Relaxed structures: Pm-3m Sr3SnO(100) on Pnma Ni3B(011)

3 cells of Sr3SnO(100) on 2 of Ni3B(011), with [010] along [100]; the film is strained by +1.9% and +0.2% in the plane and −0.5% along its normal. The learned potential PET-MAD placed the film on the substrate, for up to three pairs of terminations. DFT then relaxed up to 6 Å on each side of the interface, with the rest of the substrate held and the rest of the film rigid, and the same atoms of each slab alone.

The interface (32 B, 96 Ni, 9 O, 9 Sn and 27 Sr atoms), relaxed in r2SCAN+rVV10:
173
Lattice="5.1392 0 0 0 15.6841 0 0 0 40.96" pbc="T T F"
Ni 0.06 1.818 6.532
Ni 2.51 5.739 6.534
Ni 0.06 9.66 6.532
Ni 2.51 13.581 6.534
Ni 3.364 3.43 6.687
Ni 4.344 7.35 6.687
Ni 3.364 11.272 6.687
Ni 4.344 15.192 6.687
B 1.933 2.106 6.982
B 0.634 6.026 6.981
B 1.933 9.948 6.982
B 0.634 13.868 6.981
Ni 1.576 0.014 7.227
Ni 0.992 3.935 7.228
Ni 1.576 7.856 7.227
Ni 0.992 11.777 7.228
Ni 3.422 1.348 8.013
Ni 4.287 5.27 8.016
Ni 3.422 9.19 8.013
Ni 4.287 13.112 8.016
B 4.552 3.098 8.248
B 3.156 7.019 8.248
B 4.552 10.94 8.248
B 3.156 14.862 8.248
Ni 0.94 1.857 8.728
Ni 1.629 5.777 8.728
Ni 0.94 9.699 8.728
Ni 1.629 13.619 8.728
Ni 2.731 3.563 9.058
Ni 4.976 7.485 9.057
Ni 2.731 11.405 9.058
Ni 4.976 15.327 9.057
Ni 2.42 0.165 9.89
Ni 0.149 4.085 9.891
Ni 2.42 8.007 9.89
Ni 0.149 11.927 9.891
Ni 4.192 1.901 10.238
Ni 3.516 5.822 10.239
Ni 4.192 9.743 10.238
Ni 3.516 13.664 10.239
B 0.603 0.659 10.586
B 1.965 4.581 10.586
B 0.603 8.501 10.586
B 1.965 12.423 10.586
Ni 1.645 2.355 10.94
Ni 0.923 6.277 10.94
Ni 1.645 10.198 10.94
Ni 0.923 14.119 10.94
Ni 3.496 3.772 11.6
Ni 4.213 7.693 11.6
Ni 3.496 11.614 11.6
Ni 4.213 15.535 11.6
B 3.174 1.555 11.945
B 4.535 5.476 11.945
B 3.174 9.397 11.945
B 4.535 13.318 11.945
Ni 1.643 0.306 12.288
Ni 0.927 4.227 12.288
Ni 1.643 8.148 12.288
Ni 0.927 12.069 12.288
Ni 5.001 2.014 12.638
Ni 2.708 5.935 12.638
Ni 5.001 9.856 12.638
Ni 2.708 13.777 12.638
Ni 2.431 2.584 13.5
Ni 0.138 6.505 13.5
Ni 2.431 10.426 13.5
Ni 0.138 14.347 13.5
Ni 3.496 0.371 13.85
Ni 4.213 4.292 13.85
Ni 3.496 8.213 13.85
Ni 4.213 12.134 13.85
B 0.605 3.043 14.193
B 1.965 6.964 14.193
B 0.605 10.885 14.193
B 1.965 14.806 14.193
Ni 0.927 0.827 14.538
Ni 1.643 4.748 14.538
Ni 0.927 8.669 14.538
Ni 1.643 12.59 14.538
Ni 4.219 2.242 15.212
Ni 3.494 6.157 15.193
Ni 4.212 10.093 15.205
Ni 3.485 14.003 15.204
B 4.55 7.838 15.535
B 4.529 0.026 15.56
B 3.186 3.953 15.569
B 3.16 11.786 15.563
Ni 1.65 2.694 15.893
Ni 0.992 6.609 15.875
Ni 1.6 10.551 15.898
Ni 0.933 14.464 15.891
Ni 5.023 4.414 16.249
Ni 2.728 8.352 16.248
Ni 2.706 0.499 16.265
Ni 4.976 12.263 16.269
Ni 0.167 1.038 17.115
Ni 0.17 8.889 17.075
Ni 2.345 12.803 17.12
Ni 2.489 4.97 17.159
Ni 3.506 2.756 17.449
Ni 4.309 6.628 17.368
Ni 3.435 10.551 17.435
Ni 4.197 14.474 17.418
B 1.97 1.491 17.917
B 0.626 5.352 17.903
B 1.947 9.291 17.924
B 0.548 13.227 17.947
Ni 0.869 3.204 18.125
Ni 1.709 7.138 18.107
Ni 0.844 11.062 18.173
Ni 1.648 14.991 18.156
Ni 3.555 0.648 18.802
Ni 3.579 8.443 18.797
Ni 4.059 12.373 18.817
B 3.264 6.299 18.953
B 4.518 2.394 19.146
Ni 4.274 4.513 19.149
B 3.137 14.192 19.142
B 4.44 10.295 19.162
Ni 1.815 5.077 19.518
Ni 0.702 8.946 19.505
Ni 0.841 1.133 19.624
Ni 5.124 6.665 19.629
Ni 1.702 12.926 19.603
Ni 2.635 2.812 19.68
Ni 2.557 10.486 19.729
Ni 4.986 14.513 19.664
Sn 0.709 3.698 21.295
Sr 3.2 7.181 21.517
Sr 3.598 1.029 21.609
Sr 3.865 12.149 21.636
Sn 1.116 14.54 21.831
Sn 1.073 9.64 21.905
Sr 3.548 4.125 23.999
O 3.53 6.725 24.143
Sr 0.99 1.518 24.161
O 3.552 1.521 24.222
Sr 0.943 6.797 24.176
Sr 3.607 9.463 24.239
Sr 1.051 12.038 24.245
O 3.598 12.035 24.299
Sr 3.568 14.584 24.346
Sr 3.564 1.541 26.742
Sn 0.995 4.155 26.742
Sr 3.564 6.769 26.742
Sn 0.995 9.383 26.742
Sr 3.564 11.997 26.742
Sn 0.995 14.612 26.742
Sr 0.995 1.541 29.295
O 3.564 1.541 29.295
Sr 3.564 4.155 29.295
Sr 0.995 6.769 29.295
O 3.564 6.769 29.295
Sr 3.564 9.383 29.295
Sr 0.995 11.997 29.295
O 3.564 11.997 29.295
Sr 3.564 14.612 29.295
Sr 3.561 1.538 31.855
Sr 3.561 6.766 31.855
Sr 3.561 11.994 31.855
Sn 0.992 4.155 31.965
Sn 0.992 9.383 31.965
Sn 0.992 14.611 31.965
O 3.561 1.537 34.276
O 3.561 6.765 34.276
O 3.561 11.993 34.276
Sr 3.557 4.148 34.426
Sr 3.557 9.376 34.426
Sr 3.557 14.604 34.426
Sr 0.986 1.534 34.452
Sr 0.986 6.762 34.452
Sr 0.986 11.99 34.452

The strained slab of Pm-3m Sr3SnO(100) alone (9 O, 9 Sn and 27 Sr atoms), relaxed in r2SCAN+rVV10:
45
Lattice="5.1392 0 0 0 15.6841 0 0 0 26.88" pbc="T T F"
Sr 3.579 1.533 7.028
Sr 3.579 6.761 7.028
Sr 3.579 11.989 7.029
Sn 1.01 4.147 7.452
Sn 1.01 9.375 7.453
Sn 1.01 14.603 7.453
Sr 1.01 1.533 9.658
O 3.58 1.533 9.684
Sr 3.579 4.147 9.669
Sr 1.01 6.761 9.658
O 3.58 6.761 9.684
Sr 3.579 9.375 9.669
Sr 1.01 11.989 9.658
O 3.58 11.989 9.684
Sr 3.579 14.603 9.669
Sr 3.58 1.533 12.228
Sn 1.01 4.147 12.228
Sr 3.58 6.761 12.228
Sn 1.01 9.375 12.228
Sr 3.58 11.989 12.228
Sn 1.01 14.603 12.228
Sr 1.01 1.533 14.782
O 3.58 1.533 14.782
Sr 3.58 4.147 14.782
Sr 1.01 6.761 14.782
O 3.58 6.761 14.782
Sr 3.58 9.375 14.782
Sr 1.01 11.989 14.782
O 3.58 11.989 14.782
Sr 3.58 14.603 14.782
Sr 3.577 1.529 17.342
Sr 3.577 6.757 17.342
Sr 3.577 11.985 17.342
Sn 1.008 4.147 17.452
Sn 1.008 9.375 17.452
Sn 1.008 14.603 17.452
O 3.577 1.528 19.762
O 3.577 6.756 19.762
O 3.577 11.984 19.762
Sr 1.002 1.525 19.938
Sr 3.573 4.139 19.913
Sr 1.002 6.753 19.938
Sr 3.573 9.367 19.913
Sr 1.002 11.981 19.938
Sr 3.573 14.595 19.913

The interface (32 B, 96 Ni, 9 O, 9 Sn and 27 Sr atoms), relaxed in r2SCAN+rVV10:
173
Lattice="5.1392 0 0 0 15.6841 0 0 0 43.2" pbc="T T F"
Ni 4.803 5.202 7.222
Ni 4.803 13.044 7.222
Ni 2.494 5.689 8.022
Ni 2.494 13.531 8.022
Ni 3.445 3.45 8.234
Ni 4.256 7.34 8.242
Ni 3.445 11.291 8.234
Ni 4.256 15.182 8.242
B 0.658 6.144 8.555
B 0.658 13.986 8.555
B 2.06 2.158 8.729
Ni 0.969 3.806 8.731
B 2.06 10 8.729
Ni 0.969 11.648 8.731
Ni 1.668 0.059 8.857
Ni 1.668 7.901 8.857
Ni 3.605 1.358 9.546
Ni 3.605 9.2 9.546
Ni 4.292 5.262 9.595
Ni 4.292 13.104 9.595
B 4.546 3.146 9.877
B 3.165 7.003 9.855
B 4.546 10.988 9.877
B 3.165 14.846 9.855
Ni 0.863 1.846 10.215
Ni 0.863 9.688 10.215
Ni 1.633 5.74 10.259
Ni 1.633 13.582 10.259
Ni 2.694 3.507 10.578
Ni 5.01 7.461 10.595
Ni 2.694 11.349 10.578
Ni 5.01 15.303 10.595
Ni 2.432 0.199 11.433
Ni 2.432 8.041 11.433
Ni 0.145 4.104 11.476
Ni 0.145 11.946 11.476
Ni 4.208 1.908 11.816
Ni 3.502 5.827 11.79
Ni 4.208 9.75 11.816
Ni 3.502 13.669 11.79
B 0.608 0.647 12.134
B 1.971 4.565 12.127
B 0.608 8.489 12.134
B 1.971 12.407 12.127
Ni 1.637 2.352 12.484
Ni 0.933 6.278 12.489
Ni 1.637 10.194 12.484
Ni 0.933 14.12 12.489
Ni 3.496 3.772 13.154
Ni 4.213 7.693 13.154
Ni 3.496 11.614 13.154
Ni 4.213 15.535 13.154
B 3.174 1.555 13.499
B 4.535 5.476 13.499
B 3.174 9.397 13.499
B 4.535 13.318 13.499
Ni 1.643 0.306 13.842
Ni 0.927 4.227 13.842
Ni 1.643 8.148 13.842
Ni 0.927 12.069 13.842
Ni 5.001 2.014 14.192
Ni 2.708 5.935 14.192
Ni 5.001 9.856 14.192
Ni 2.708 13.777 14.192
Ni 2.431 2.584 15.054
Ni 0.138 6.505 15.054
Ni 2.431 10.426 15.054
Ni 0.138 14.347 15.054
Ni 3.496 0.371 15.404
Ni 4.213 4.292 15.404
Ni 3.496 8.213 15.404
Ni 4.213 12.134 15.404
B 0.605 3.043 15.747
B 1.965 6.964 15.747
B 0.605 10.885 15.747
B 1.965 14.806 15.747
Ni 0.927 0.827 16.092
Ni 1.643 4.748 16.092
Ni 0.927 8.669 16.092
Ni 1.643 12.59 16.092
Ni 4.207 2.245 16.752
Ni 3.499 6.176 16.784
Ni 4.213 10.072 16.766
Ni 3.502 14.007 16.752
B 4.533 0.035 17.106
B 3.172 3.965 17.128
B 4.533 7.89 17.136
B 3.164 11.772 17.109
Ni 1.643 2.694 17.431
Ni 0.925 14.447 17.404
Ni 0.934 6.624 17.463
Ni 1.626 10.525 17.457
Ni 2.697 0.475 17.789
Ni 5.008 4.407 17.783
Ni 2.694 8.314 17.849
Ni 4.994 12.244 17.783
Ni 2.408 12.845 18.646
Ni 0.111 1.099 18.671
Ni 2.447 5.03 18.716
Ni 0.118 8.908 18.727
Ni 3.468 2.762 18.986
Ni 3.476 10.595 18.999
Ni 4.288 14.539 18.985
Ni 4.274 6.668 19.068
B 1.963 1.487 19.357
B 0.617 5.38 19.37
B 1.959 9.341 19.439
B 0.583 13.206 19.375
Ni 0.961 3.242 19.671
Ni 0.86 11.068 19.696
Ni 1.496 14.995 19.66
Ni 1.52 7.169 19.809
Ni 3.46 0.597 20.386
Ni 4.218 4.607 20.401
Ni 3.479 8.458 20.416
Ni 4.139 12.547 20.384
B 3.042 14.187 20.379
B 3.065 6.239 20.513
B 4.558 2.351 20.618
B 4.512 10.184 20.681
Ni 0.879 1.083 21.016
Ni 1.723 12.953 21.046
Ni 1.623 5.056 21.153
Ni 0.954 9.058 21.198
Ni 2.767 2.76 21.312
Ni 2.693 10.742 21.284
Ni 0.467 3.148 22.09
Ni 0.06 11.368 22.116
Sr 4.577 14.598 22.687
Sn 1.389 7.013 22.898
Sr 3.904 4.833 23.213
Sr 3.984 9.13 23.303
Sn 1.92 1.5 23.351
Sn 2.086 12.065 23.438
Sr 4.38 1.606 25.624
Sr 1.651 4.217 25.696
Sr 4.43 12.129 25.728
Sr 1.841 14.7 25.725
O 4.228 4.349 25.799
O 4.286 9.398 25.848
Sr 1.691 9.494 25.774
O 4.42 14.705 25.809
Sr 4.304 6.87 25.976
Sn 1.734 1.642 28.306
Sr 4.303 4.256 28.306
Sn 1.734 6.87 28.306
Sr 4.303 9.484 28.306
Sn 1.734 12.098 28.306
Sr 4.303 14.712 28.306
Sr 4.303 1.642 30.86
Sr 1.734 4.256 30.86
O 4.303 4.256 30.86
Sr 4.303 6.87 30.86
Sr 1.734 9.484 30.86
O 4.303 9.484 30.86
Sr 4.303 12.098 30.86
Sr 1.734 14.712 30.86
O 4.303 14.712 30.86
Sr 4.3 4.252 33.42
Sr 4.3 9.48 33.42
Sr 4.3 14.708 33.42
Sn 1.732 1.642 33.53
Sn 1.732 6.87 33.53
Sn 1.732 12.098 33.53
O 4.3 4.251 35.84
O 4.3 9.479 35.84
O 4.3 14.707 35.84
Sr 4.296 1.634 35.991
Sr 1.725 4.248 36.016
Sr 4.296 6.862 35.991
Sr 1.725 9.476 36.016
Sr 4.296 12.09 35.991
Sr 1.725 14.704 36.016

The interface (32 B, 96 Ni, 9 O, 9 Sn and 27 Sr atoms), relaxed in r2SCAN+rVV10:
173
Lattice="5.1392 0 0 0 15.6841 0 0 0 43.2" pbc="T T F"
Ni 0.06 1.818 7.436
Ni 2.51 5.739 7.439
Ni 0.06 9.66 7.436
Ni 2.51 13.581 7.439
Ni 3.364 3.43 7.592
Ni 4.344 7.35 7.591
Ni 3.364 11.272 7.592
Ni 4.344 15.192 7.591
B 1.933 2.106 7.887
B 0.634 6.026 7.886
B 1.933 9.948 7.887
B 0.634 13.868 7.886
Ni 1.576 0.014 8.131
Ni 0.992 3.935 8.133
Ni 1.576 7.856 8.131
Ni 0.992 11.777 8.133
Ni 3.422 1.348 8.918
Ni 4.287 5.27 8.921
Ni 3.422 9.19 8.918
Ni 4.287 13.112 8.921
B 4.552 3.098 9.153
B 3.156 7.019 9.153
B 4.552 10.94 9.153
B 3.156 14.862 9.153
Ni 0.94 1.857 9.633
Ni 1.629 5.777 9.633
Ni 0.94 9.699 9.633
Ni 1.629 13.619 9.633
Ni 2.731 3.563 9.962
Ni 4.976 7.485 9.962
Ni 2.731 11.405 9.962
Ni 4.976 15.327 9.962
Ni 2.42 0.165 10.795
Ni 0.149 4.085 10.795
Ni 2.42 8.007 10.795
Ni 0.149 11.927 10.795
Ni 4.192 1.901 11.143
Ni 3.516 5.822 11.144
Ni 4.192 9.743 11.143
Ni 3.516 13.664 11.144
B 0.603 0.659 11.491
B 1.965 4.581 11.491
B 0.603 8.501 11.491
B 1.965 12.423 11.491
Ni 1.645 2.355 11.845
Ni 0.923 6.277 11.845
Ni 1.645 10.198 11.845
Ni 0.923 14.119 11.845
Ni 3.496 3.772 12.504
Ni 4.213 7.693 12.504
Ni 3.496 11.614 12.504
Ni 4.213 15.535 12.504
B 3.174 1.555 12.849
B 4.535 5.476 12.849
B 3.174 9.397 12.849
B 4.535 13.318 12.849
Ni 1.643 0.306 13.193
Ni 0.927 4.227 13.193
Ni 1.643 8.148 13.193
Ni 0.927 12.069 13.193
Ni 5.001 2.014 13.542
Ni 2.708 5.935 13.542
Ni 5.001 9.856 13.542
Ni 2.708 13.777 13.542
Ni 2.431 2.584 14.405
Ni 0.138 6.505 14.405
Ni 2.431 10.426 14.405
Ni 0.138 14.347 14.405
Ni 3.496 0.371 14.755
Ni 4.213 4.292 14.755
Ni 3.496 8.213 14.755
Ni 4.213 12.134 14.755
B 0.605 3.043 15.098
B 1.965 6.964 15.098
B 0.605 10.885 15.098
B 1.965 14.806 15.098
Ni 0.927 0.827 15.443
Ni 1.643 4.748 15.443
Ni 0.927 8.669 15.443
Ni 1.643 12.59 15.443
Ni 4.233 2.225 16.119
Ni 3.5 6.167 16.122
Ni 4.219 10.092 16.087
Ni 3.478 14.021 16.101
B 3.168 3.9 16.436
B 4.55 7.831 16.425
B 3.17 11.783 16.449
B 4.516 0.058 16.496
Ni 1.598 2.696 16.808
Ni 0.969 6.612 16.798
Ni 1.633 10.54 16.798
Ni 0.918 14.482 16.823
Ni 4.981 12.285 17.149
Ni 2.684 0.53 17.201
Ni 4.984 4.427 17.163
Ni 2.744 8.333 17.157
Ni 0.164 8.874 17.924
Ni 2.453 4.951 17.955
Ni 2.368 12.794 17.976
Ni 0.142 1.028 18.111
Ni 3.483 2.717 18.31
Ni 3.525 10.574 18.306
Ni 4.119 14.491 18.311
Ni 4.314 6.67 18.4
B 2.002 9.349 18.741
B 0.649 5.387 18.785
B 0.533 13.274 18.784
B 1.934 1.482 18.931
Ni 0.854 3.228 19.045
Ni 1.717 7.132 19.035
Ni 0.825 11.067 19.02
Ni 1.688 15.012 19.085
Ni 3.526 0.667 19.825
Ni 4.205 4.598 19.818
Ni 3.551 8.478 19.85
Ni 4.091 12.41 19.814
B 3.3 6.41 20.038
B 4.485 2.48 20.055
B 4.473 10.335 20.097
Ni 0.783 8.95 20.239
B 3.131 14.236 20.194
Ni 1.879 5.082 20.319
Ni 1.704 12.889 20.354
Ni 2.648 2.885 20.516
Ni 2.583 10.555 20.516
Ni 5.02 14.563 20.463
Ni 0.762 1.236 20.649
Ni 0.021 6.708 20.814
Sr 0.33 3.989 22.575
Sr 3.167 1.266 22.741
Sr 2.82 6.884 22.707
O 0.243 6.772 22.8
O 0.597 1.363 22.871
Sr 0.359 9.567 22.873
Sr 3.147 12.096 22.881
Sr 0.618 14.485 23.053
O 0.532 12.019 23.203
Sr 0.535 1.582 25.343
Sr 0.367 6.679 25.283
Sn 3.021 4.11 25.368
Sn 3.01 9.336 25.431
Sr 0.52 11.917 25.501
Sn 3.106 14.595 25.477
O 0.477 1.504 27.947
Sr 3.046 1.504 27.947
Sr 0.477 4.118 27.947
O 0.477 6.732 27.947
Sr 3.046 6.732 27.947
Sr 0.477 9.346 27.947
O 0.477 11.96 27.947
Sr 3.046 11.96 27.947
Sr 0.477 14.574 27.947
Sr 0.477 1.504 30.5
Sn 3.046 4.118 30.5
Sr 0.477 6.732 30.5
Sn 3.046 9.346 30.5
Sr 0.477 11.96 30.5
Sn 3.046 14.574 30.5
O 0.473 1.503 33.116
Sr 3.043 1.506 33.078
Sr 0.474 4.119 33.07
O 0.473 6.731 33.116
Sr 3.043 6.734 33.078
Sr 0.474 9.347 33.07
O 0.473 11.959 33.116
Sr 3.043 11.962 33.078
Sr 0.474 14.575 33.07
Sn 3.041 4.12 35.42
Sn 3.041 9.348 35.42
Sn 3.041 14.576 35.42
Sr 0.472 1.503 35.779
Sr 0.472 6.731 35.779
Sr 0.472 11.959 35.779

The strained slab of Pm-3m Sr3SnO(100) alone (9 O, 9 Sn and 27 Sr atoms), relaxed in r2SCAN+rVV10:
45
Lattice="5.1392 0 0 0 15.6841 0 0 0 26.88" pbc="T T F"
Sr 3.062 1.524 6.923
Sr 3.062 6.753 6.923
Sr 3.062 11.981 6.923
Sr 0.492 4.14 6.975
Sr 0.492 9.368 6.975
Sr 0.492 14.596 6.975
O 0.493 1.523 7.121
O 0.493 6.751 7.121
O 0.493 11.979 7.121
Sr 0.494 1.525 9.544
Sn 3.063 4.139 9.482
Sr 0.494 6.753 9.544
Sn 3.063 9.367 9.482
Sr 0.494 11.981 9.544
Sn 3.063 14.595 9.482
O 0.496 1.527 12.103
Sr 3.065 1.527 12.103
Sr 0.496 4.141 12.103
O 0.496 6.755 12.103
Sr 3.065 6.755 12.103
Sr 0.496 9.369 12.103
O 0.496 11.983 12.103
Sr 3.065 11.983 12.103
Sr 0.496 14.597 12.103
Sr 0.496 1.527 14.656
Sn 3.065 4.141 14.656
Sr 0.496 6.755 14.656
Sn 3.065 9.369 14.656
Sr 0.496 11.983 14.656
Sn 3.065 14.597 14.656
Sr 3.062 1.529 17.235
Sr 0.493 4.142 17.226
Sr 3.062 6.757 17.235
Sr 0.493 9.37 17.226
Sr 3.062 11.985 17.235
Sr 0.493 14.598 17.226
O 0.492 1.526 17.272
O 0.492 6.754 17.272
O 0.492 11.982 17.272
Sn 3.06 4.142 19.576
Sn 3.06 9.37 19.576
Sn 3.06 14.598 19.576
Sr 0.491 1.526 19.935
Sr 0.491 6.754 19.935
Sr 0.491 11.982 19.935
